Relaxed structures: amorphous Si69Y17La14 oxide

A learned potential made each cell by melting and quenching, and DFT then relaxed it at 0 K.

A cell of the glass, with its volume free (La4O63Si24Y6), relaxed in r2SCAN+rVV10:
97
Lattice="11.0509 0 0 0 11.0509 0 0 0 11.0509" pbc="T T T"
O 8.144 5.241 0.055
Si 9.538 1.457 0.668
O 8.921 7.835 0.94
Si 5.077 2.32 0.987
O 9.569 3.065 1.192
Si 10.295 7.033 1.221
O 3.527 2.665 1.271
Si 8.86 4.509 1.273
O 6.005 3.528 1.456
O 2.754 7.493 1.464
La 4.996 7.658 1.48
O 10.214 5.447 1.647
O 9.561 0.306 1.773
O 5.394 0.95 1.775
O 6.493 9.578 1.806
O 1.246 3.35 2.212
O 0.097 7.902 2.247
Si 2.523 2.447 2.52
Y 8.649 9.581 2.491
O 2.228 0.845 2.625
O 7.986 4.587 2.641
Si 1.7 7.72 2.64
Si 6.378 4.51 2.684
O 5.587 5.875 2.672
Si 5.974 10.813 2.725
O 1.966 9.254 3.131
O 7.212 0.231 3.644
O 4.758 10.189 3.627
Si 1.66 10.738 3.602
O 1.708 6.505 3.718
O 3.36 3.014 3.833
O 9.591 2.357 4.033
La 0.014 4.421 4.021
O 0.078 10.934 3.954
O 6.043 3.634 4.057
O 8.179 8.192 4.064
O 9.594 5.956 4.45
Si 10.676 1.328 4.621
Si 4.634 3.3 4.778
O 1.03 2.071 4.854
Si 8.538 6.987 5.037
Si 4.003 9.784 5.002
O 2.629 10.787 4.962
O 3.736 8.234 5.147
La 7.587 1.777 5.373
O 4.872 2.026 5.704
O 7.231 6.134 5.691
Y 2.508 6.565 5.716
O 4.183 4.537 5.785
O 9.957 0.984 6.035
O 1.478 4.49 6.016
Y 2.608 1.636 6.277
O 4.751 10.359 6.335
O 0.81 7.484 6.508
O 9.116 7.529 6.482
O 10.465 9.688 6.8
O 10.124 3.988 6.904
O 7.861 10.986 6.862
Si 10.505 8.083 7.043
Si 9.461 10.915 7.109
Si 0.662 3.922 7.3
Si 7.069 6.01 7.284
Si 4.429 4.517 7.416
O 1.119 2.411 7.707
O 5.936 4.913 7.668
O 7.931 2.733 7.753
Si 4.15 10.434 7.844
O 2.603 10.89 7.756
O 3.458 5.745 7.872
O 6.718 7.421 8.021
O 4.008 3.113 8.112
Si 9.038 3.85 8.175
O 8.324 5.409 8.173
O 1.038 4.95 8.535
O 9.726 0.344 8.616
O 4.891 0.684 8.569
O 4.573 9.082 8.645
O 10.358 7.831 8.686
Y 7.452 0.781 9.046
Si 2.349 5.765 9.117
Si 6.038 8.512 9.1
O 1.96 7.33 9.199
Y 0.841 0.409 9.269
Si 4.088 1.957 9.32
O 7.135 9.637 9.341
O 9.918 3.706 9.484
Si 0.59 7.998 9.75
O 2.641 1.688 9.891
Y 8.306 7 9.972
O 0.793 9.501 10.154
O 5.253 2.257 10.416
O 2.77 4.989 10.415
O 6.027 7.54 10.411
O 0.001 6.899 10.836
O 8.183 1.362 10.868
O 10.995 1.451 10.936
La 0.819 3.64 10.859

A cell of the glass, with its volume free (La6O66Si24Y6), relaxed in r2SCAN+rVV10:
102
Lattice="11.3671 0 0 0 11.3671 0 0 0 11.3671" pbc="T T T"
O 9.856 8.485 0.017
O 4.881 2.462 0.18
O 4.876 9.083 0.22
O 0.423 10.217 0.171
O 6.471 4.785 0.385
O 3.213 6.385 0.382
Si 10.987 7.36 0.43
La 2.277 8.929 0.519
O 10.144 5.968 0.61
O 9.101 10.904 0.641
O 3.186 11.228 0.811
Si 7.54 11.032 0.973
O 6.009 7.126 1.485
Si 5.693 8.692 1.536
Si 4.496 3.005 1.631
O 7.082 9.598 1.739
O 8.719 4.258 1.774
Si 2.973 5.619 1.769
O 1.626 4.813 1.875
O 0.323 7.678 1.883
O 3.05 2.331 1.982
O 4.256 4.594 1.991
Si 2.735 0.702 2.087
O 7.381 0.792 2.089
Si 9.604 5.552 2.13
O 1.08 0.734 2.241
O 5.728 2.699 2.661
La 6.701 5.174 2.722
O 8.64 6.755 2.675
O 10.372 10.156 2.81
O 3.059 6.83 2.918
O 4.794 8.882 2.916
O 10.742 5.238 3.224
Si 6.898 1.725 3.289
La 0.774 3.222 3.336
Si 0.218 11.08 3.254
O 3.462 0.308 3.449
Y 8.851 8.892 3.419
O 1.393 9.97 3.653
Si 4.094 7.744 3.829
Y 0.596 6.886 3.933
O 8.125 2.381 4.038
O 6.047 0.795 4.371
O 11.152 0.794 4.365
O 5.159 6.805 4.597
O 1.668 5.111 4.668
O 8.131 10.492 4.765
O 6.031 4.421 4.875
O 3.085 8.438 4.852
O 9.931 7.652 4.977
Si 2.067 9.68 5.111
O 2.728 2.823 5.185
Y 3.923 0.994 5.339
Y 9.492 1.512 5.531
O 10.908 3.268 5.474
Si 6.917 11.252 5.467
Si 5.275 5.523 5.705
Si 2.49 4.302 5.796
O 0.843 8.844 5.832
O 5.691 10.323 6.015
O 2.596 10.876 5.986
O 3.794 5.111 6.244
O 10.903 5.758 6.434
Si 9.879 7.028 6.47
O 7.408 0.935 6.58
Si 11.239 4.194 6.74
O 8.484 6.487 7.034
O 1.492 4.238 7.134
O 5.953 6.047 7.055
Si 0.549 8.802 7.441
O 4.206 8.833 7.437
O 9.824 0.579 7.494
O 6.855 8.438 7.533
Si 5.658 9.532 7.464
O 10.491 8.061 7.583
Si 7.108 6.852 7.826
O 10.449 3.578 8.008
O 0.553 10.286 8.037
O 1.76 7.919 8.06
Si 10.887 0.04 8.566
O 5.867 10.59 8.634
Si 3.228 8.4 8.652
La 7.693 0.932 8.963
O 0.322 1.349 9.118
O 4.513 1.674 9.16
O 3.799 7.062 9.305
Si 10.9 2.763 9.418
O 7.137 6.422 9.377
O 6.687 3.021 9.594
La 2.044 5.395 9.712
O 3.028 9.62 9.688
O 9.926 10.669 9.68
Si 5.079 2.969 9.948
O 4.273 4.382 9.862
O 9.435 2.41 10.031
O 0.455 3.81 10.195
Y 4.529 11.184 10.361
La 8.327 4.45 10.679
O 0.785 7.24 10.694
Y 5.325 6.335 10.773
O 6.68 0.02 11.046
Si 10.245 10.076 11.197

A cell of the glass, with its volume free (La4O63Si24Y6), relaxed in r2SCAN+rVV10:
97
Lattice="11.096 0 0 0 11.096 0 0 0 11.096" pbc="T T T"
O 0.675 2.57 0.016
O 4.548 10.117 0.054
Si 10.173 10.662 0.064
O 2.784 0.952 0.228
O 10.921 7.226 0.225
O 7.508 2.798 0.264
O 8.854 0.481 0.371
O 5.217 1.758 0.449
O 2.192 8.528 0.354
O 1.907 5.79 0.466
Si 2.177 2.391 0.646
Si 4.266 0.453 0.739
O 5.695 4.4 0.847
Si 1.32 7.289 0.868
O 4.508 7.446 1.133
Si 6.144 2.878 1.199
O 8.424 7.788 1.159
Y 6.417 6.593 1.376
O 10.925 10.335 1.45
Y 3.53 9.084 2.095
O 2.268 2.639 2.231
O 10.536 4.872 2.223
O 4.212 0.127 2.335
O 7.927 5.446 2.464
O 1.432 7.271 2.483
O 6.244 2.454 2.741
Si 9.162 4.514 2.942
O 8.75 2.949 3.034
Si 0.218 10.494 3.028
La 1.589 4.76 3.052
O 6.473 7.91 3.29
O 1.806 10.174 3.297
O 10.932 0.91 3.478
La 9.004 7.538 3.504
Si 7.425 2.47 3.879
O 10.622 9.258 3.855
O 3.85 8.068 4.072
Y 3.203 0.923 4.236
O 7.708 0.946 4.419
O 9.275 5.178 4.49
Si 5.419 7.889 4.514
O 3.304 4.958 4.621
Y 1.477 8.17 4.559
O 10.965 3.432 4.704
Si 0.035 1.783 4.877
O 0.407 6.181 4.891
O 7.123 3.465 5.076
O 5.559 6.362 5.191
O 1.517 1.565 5.375
O 4.489 2.087 5.5
Si 10.7 4.882 5.579
O 8.122 7.493 5.638
Si 4.228 5.551 5.747
O 5.736 8.946 5.715
O 3.633 10.49 5.712
Si 8.457 0.593 5.822
O 9.95 1.211 5.843
Y 7.578 5.28 6.049
O 8.348 10.104 6.11
Si 4.747 9.866 6.635
O 5.007 4.448 6.724
O 0.924 4.513 6.705
O 1.559 8.264 6.675
Si 4.433 2.895 6.824
O 3.486 6.523 6.795
Si 8.455 8.621 6.768
O 9.7 5.221 6.86
O 7.69 1.354 7.03
O 9.926 8.384 7.333
Si 2.826 7.809 7.523
O 5.643 10.842 7.587
O 3.044 3.112 7.654
O 4.061 8.867 7.795
Si 1.526 3.616 7.878
Si 6.483 1.033 8.023
O 5.458 2.335 8.035
O 7.404 8.332 8.032
La 0.006 6.757 8.137
O 7.174 5.635 8.247
O 0.647 2.37 8.422
Si 7.428 7.046 9.019
O 2.254 7.466 8.981
O 1.513 4.718 9.136
O 7.132 0.996 9.504
La 5.677 4.348 9.552
O 9.468 2.361 9.733
O 8.923 6.928 9.744
Si 11.043 1.929 9.804
O 3.938 5.683 9.805
O 11.076 0.323 10.048
O 6.303 7.076 10.18
Y 4.109 8.115 10.22
Si 2.591 4.983 10.336
Si 8.241 1.63 10.513
O 9.672 9.306 10.451
O 3.053 3.536 10.913
Si 9.441 7.822 11.033

A cell of the glass, with its volume free (La6O66Si24Y6), relaxed in r2SCAN+rVV10:
102
Lattice="11.2567 0 0 0 11.2567 0 0 0 11.2567" pbc="T T T"
Si 5.444 0.773 0.19
O 3.242 3.382 0.219
O 0.488 9.61 0.34
O 6.854 7.641 0.416
Y 2.772 8.68 0.418
O 6.363 4.999 0.48
O 0.231 0.947 0.745
O 6.239 10.766 0.947
O 1.763 6.878 1.142
O 9.753 4.972 1.332
O 4.853 1.613 1.446
Si 0.619 10.812 1.477
Si 3.751 2.866 1.623
O 4.358 8.98 1.712
O 8.788 9.568 1.776
O 2.15 10.6 1.903
Si 6.238 4.44 2.008
La 8.541 7.116 2.047
Si 5.602 9.8 2.187
O 7.196 3.142 2.257
Y 9.483 2.925 2.386
O 4.711 3.967 2.375
O 1.787 4.709 2.464
O 2.608 2.295 2.637
Si 1.51 6.308 2.621
O 10.926 10.656 2.774
O 8.602 0.822 2.874
Si 9.29 10.596 2.909
O 6.673 5.634 2.975
O 6.635 8.814 2.972
O 0.152 2.589 3.213
O 11.192 6.541 3.164
O 5.252 10.881 3.329
Si 1.507 3.406 3.463
Y 6.476 1.492 3.58
O 2.57 6.962 3.675
O 9.234 4.655 3.835
Y 3.128 11.194 3.816
Si 10.545 5.465 4.27
O 9.055 9.975 4.427
Si 6.494 8.266 4.51
O 4.577 1.691 4.627
O 7.751 7.289 4.606
O 0.552 4.574 4.673
O 5.029 7.572 4.726
O 2.609 3.476 4.764
Si 3.386 7.777 4.836
O 3.006 9.334 4.929
O 7 2.868 5.306
La 7.126 5.198 5.289
Si 3.426 2.285 5.535
O 10.023 6.324 5.542
O 7.557 0.514 5.596
O 2.403 1.027 5.712
O 6.767 9.381 5.674
Si 8.131 10.261 5.718
O 2.91 7.1 6.25
Si 7.655 1.917 6.446
La 1.908 4.909 6.589
O 9.134 2.377 6.78
O 3.781 3.007 6.956
O 5.568 4.937 7.037
Si 10.042 6.45 7.14
O 9 10.155 7.099
O 1.064 2.924 7.42
O 10.413 7.988 7.403
O 0.51 10.256 7.432
O 11.187 5.511 7.722
O 8.551 5.869 7.663
Y 1.666 0.934 7.816
O 6.773 1.666 7.812
La 2.352 8.68 7.843
Si 10.349 9.565 7.782
Si 4.522 4.159 7.947
O 3.497 10.887 8.111
La 10.39 3.311 8.373
O 3.287 5.013 8.591
O 7.658 3.694 9.061
Si 7.929 5.312 9.125
Si 6.524 2.509 9.172
O 5.109 3.262 9.16
O 6.077 10.181 9.267
Si 4.497 10.393 9.327
O 0.021 1.317 9.388
O 10.187 9.522 9.406
O 6.677 6.21 9.537
O 3.697 9.012 9.717
O 1.091 7.957 9.791
O 9.268 5.265 10.027
O 6.505 1.612 10.534
O 0.468 4.693 10.548
Si 11.025 8.558 10.525
O 4.205 0.204 10.58
La 7.964 9.706 10.662
O 9.141 0.41 10.812
Si 10.457 1.288 10.788
Y 2.57 5.234 10.767
Si 5.949 6.449 11.036
O 4.35 6.612 11.028
O 9.954 2.883 11.127
Si 10.262 4.572 11.144
O 9.826 7.778 11.215

A cell of the glass, with its volume free (La4O65Si25Y6), relaxed in r2SCAN+rVV10:
100
Lattice="11.1207 0 0 0 11.1207 0 0 0 11.1207" pbc="T T T"
Y 9.182 1.781 0.012
O 10.841 4.252 0.047
O 3.837 0.332 0.078
O 2.278 9.27 0.221
O 9.524 8.778 0.377
Si 9.484 7.157 0.665
Si 5.024 1.299 0.758
O 5.335 6.574 0.795
O 6.287 0.286 0.92
Si 0.792 3.364 0.903
O 7.951 6.764 1.059
Si 6.045 9.815 1.124
Si 3.215 10.301 1.079
La 4.033 4.255 1.286
O 8.152 3.03 1.377
O 0.006 2.072 1.482
O 9.202 0.235 1.621
O 10.536 6.683 1.734
O 1.709 4.318 1.818
Si 6.61 6.393 1.818
O 4.553 9.659 1.847
O 4.476 1.965 2.108
O 7.296 9.453 2.064
O 6.424 4.821 2.21
O 2.421 10.952 2.295
Y 0.223 11.116 2.376
Si 7.731 3.862 2.635
Y 1.282 6.521 2.684
Si 8.298 10.576 2.694
O 3.508 6.02 3.004
O 8.8 4.978 3.146
O 6.34 7.312 3.091
O 0.581 8.663 3.209
O 9.462 9.851 3.577
O 7.433 0.406 3.656
O 7.213 3.042 3.916
O 0.182 5.371 4.139
Si 9.735 5.676 4.237
Si 10.415 8.675 4.181
La 3.789 0.252 4.332
O 0.88 0.337 4.367
O 9.56 7.312 4.351
Si 3.599 6.095 4.615
Si 7.296 1.622 4.733
Si 6.307 7.465 4.68
O 4.745 7.217 5.133
O 6.702 8.963 5.131
O 5.723 1.484 5.237
O 2.273 6.82 5.227
O 3.839 4.681 5.327
O 7.155 6.277 5.307
O 10.896 9.262 5.648
Si 0.899 10.449 5.624
O 9.369 5.08 5.741
O 2.409 9.849 5.703
O 8.433 1.711 5.84
O 3.11 1.441 6.26
Y 5.152 3.312 6.325
O 0.886 2.958 6.395
Si 7.917 5.394 6.45
La 0.852 5.162 6.544
Si 6.517 9.63 6.648
O 4.952 10.162 6.663
O 6.991 4.181 6.837
O 0.617 0.34 6.911
Si 1.617 1.683 6.914
La 3.385 8.169 7.049
O 7.699 10.561 7.079
O 6.381 8.274 7.605
O 8.282 6.378 7.673
Y 9.022 0.996 7.788
O 2.608 6.163 8.039
Y 4.062 0.372 8.249
O 5.112 2.463 8.278
O 2.097 1.701 8.513
Si 7.524 7.506 8.515
O 11.11 5.003 8.581
O 2.589 9.799 8.738
O 8.623 8.534 9.041
O 5.854 0.331 9.325
O 7.758 2.18 9.302
Si 6.169 1.913 9.397
O 10.688 2.01 9.361
Si 2.875 6.07 9.64
O 6.571 6.783 9.618
O 0.121 9.083 9.565
Si 1.071 1.705 9.798
O 3.927 7.407 9.82
O 9.29 10.923 9.822
Si 1.517 9.809 9.949
Si 9.644 9.376 9.974
Si 11.089 5.476 10.086
O 3.691 4.867 10.275
O 1.432 6.238 10.444
O 9.836 6.47 10.356
O 1.131 0.2 10.463
Si 5.398 7.42 10.518
O 5.505 2.469 10.853
O 1.789 2.707 10.867
O 5.894 8.925 10.905

A cell of the glass, with its volume free (La6O66Si24Y6), relaxed in r2SCAN+rVV10:
102
Lattice="11.4006 0 0 0 11.4006 0 0 0 11.4006" pbc="T T T"
O 8.463 3.6 0.043
Si 0.907 0.432 0.103
O 10.815 1.098 0.133
O 5.351 8.401 0.065
O 9.441 10.227 0.1
Si 9.347 0.43 0.194
Y 6.514 4.403 0.295
O 2.029 5.567 0.306
O 6.248 1.245 0.439
O 11.056 4.186 0.574
O 2.782 8.344 0.621
Si 4.101 9.29 0.687
Si 3.045 4.522 0.984
O 8.137 7.825 0.956
O 10.864 7.759 0.963
O 1.333 11.23 1.518
O 8.617 0.876 1.567
O 2.011 3.298 1.604
Si 7.016 0.766 1.793
Si 0.421 3.831 1.948
O 6.923 5.555 2.089
La 1.321 7.22 2.1
O 6.785 10.58 2.089
Si 7.547 7.022 2.177
Y 9.663 9.223 2.192
O 4.427 9.644 2.269
O 3.717 5.097 2.356
O 10.97 2.714 2.736
O 6.484 1.84 2.835
O 6.294 7.908 2.785
Si 5.907 9.485 2.89
O 0.813 5.02 2.974
O 0.292 9.274 2.957
Si 0.944 10.744 3.081
O 8.735 7.199 3.322
O 11.161 0.323 3.591
Y 2.638 3.691 3.964
O 8.671 10.041 3.976
Si 11.226 1.872 4.133
La 5.316 5.7 4.097
O 2.164 10.698 4.088
Si 5.622 1.88 4.223
O 4.639 0.637 4.349
O 4.858 3.298 4.288
O 3.546 7.778 4.453
O 6.11 9.668 4.529
O 1.306 2.25 4.665
Si 8.523 6.75 4.922
O 7.312 5.749 5.061
Si 7.707 9.612 5.133
O 1.153 6.792 5.235
O 6.864 1.755 5.311
O 10.159 2.115 5.313
O 3.247 5.304 5.33
O 9.938 6.067 5.285
La 3.763 10.257 5.422
Si 2.76 6.832 5.491
O 8.105 8.147 5.72
Si 11.27 6.323 6.162
O 7.549 10.634 6.442
Si 6.951 0.822 6.593
O 10.928 7.774 6.816
O 3.224 7.438 6.987
O 5.393 0.593 7.061
O 0.139 5.151 7.213
La 9.995 2.56 7.459
O 5.085 5.424 7.571
O 7.911 1.35 7.744
O 0.797 9.845 7.877
Si 4.207 6.648 8.079
O 3.749 10.396 8.106
Si 11.204 8.537 8.161
O 1.339 1.048 8.309
O 10.276 0.267 8.436
Si 4.711 0.198 8.504
Si 0.367 11.197 8.708
O 9.826 9.031 8.787
Y 8.293 10.513 8.8
O 5.002 7.867 8.874
O 3.886 1.519 9.023
O 2.314 3.432 9.021
Y 4.463 4.021 9.141
O 3.181 6.071 9.197
Si 2.305 1.872 9.338
O 0.535 7.669 9.311
O 6.069 0.12 9.454
O 10.521 3.369 9.58
La 0.876 5.281 9.581
La 2.674 8.869 9.648
O 7.399 8.604 9.723
O 6.295 2.855 9.793
Si 6.101 7.733 10.164
O 0.798 10.725 10.248
O 8.319 0.883 10.348
Si 6.728 1.404 10.305
O 9.81 5.685 10.311
O 6.314 6.138 10.432
Y 9.526 7.774 10.675
O 1.921 1.526 10.864
Si 9.834 4.14 10.854
O 3.783 10.428 10.998
O 4.234 4.007 11.388
